Computed properties of SrAlGaPo4 (I222)

SrAlGaPo4 was derived from BaAl2Po4 (I422; itself a constructed crystal) by replacing 50% of the Al by Ga in an ordered pattern, then replacing Ba by Sr.

How was it computed?
The geometry is from HSE06 (our DFT code, 600 eV cutoff) under symmetry constraints. Values from r2SCAN (our DFT code) and the machine-learned potential PET-MAD-S 1.6+D3(BJ) follow a separate relaxation.

Computing times, on virtual CPUs of a shared Intel Xeon server
Method | k-points | One run
HSE06 (our DFT code) | 3×3×3 | 3.5 min on 2 CPUs
r2SCAN (our DFT code) | 5×5×5 | 4.5 min on 1 CPU
r2SCAN+rVV10 (our DFT code) | 5×5×5 | 2 min on 1 CPU
TM (VASP) | 5×5×5 | not given
HISS (our DFT code) | 3×3×3 | 2.9 min on 2 CPUs
PET-MAD-S 1.6+D3(BJ) | n/a | under 1 s on 1 CPU
One run is the wall time to compute the 7-atom cell from scratch, at fixed geometry with those k-points, plus any analysis of its bands, orbitals and charges, which differs between methods. Semilocal runs correct the energies, forces and stresses of HSE06 (our DFT code) and HISS (our DFT code) for a coarse k-mesh, and a single run's time leaves them out.

Spin-orbit coupling splits the 6p bands of Po by 2 eV or more, so the gaps, masses and densities of states of a method without it are rough.

Where are the atoms?
data_SrAlGaPo4
_symmetry_space_group_name_H-M 'I222'
_symmetry_Int_Tables_number 23
_cell_length_a 6.879
_cell_length_b 8.528
_cell_length_c 8.572
_cell_angle_alpha 90
_cell_angle_beta 90
_cell_angle_gamma 90
loop_
_atom_site_label
_atom_site_fract_x
_atom_site_fract_y
_atom_site_fract_z
Ga1 0 0.5 0
Al1 0 0 0.5
Sr1 0 0 0
Po1 0.2513 0.3233 0.1754

What does the calculation predict?
Property | Method and value
Band gap (eV) | HSE06 gives 0.79, r2SCAN gives 0.58
Formation energy (eV/atom) | HSE06 gives −0.715, r2SCAN gives −0.697, PET-MAD-S 1.6+D3(BJ) gives −0.677
Volume per atom (Å³) | HSE06 gives 35.92, r2SCAN gives 36.29, PET-MAD-S 1.6+D3(BJ) gives 34.90
Bulk modulus (GPa) | PET-MAD-S 1.6+D3(BJ) gives 27

Local-orbital PBEsol in the program SIESTA disagrees on the band gap, giving 0.00 eV. VdW-DF-cx in the program VASP disagrees on the band gap, giving 0.00 eV.

What is known of its stability?
At 0 K, HSE06 finds no imaginary vibration at the zone centre.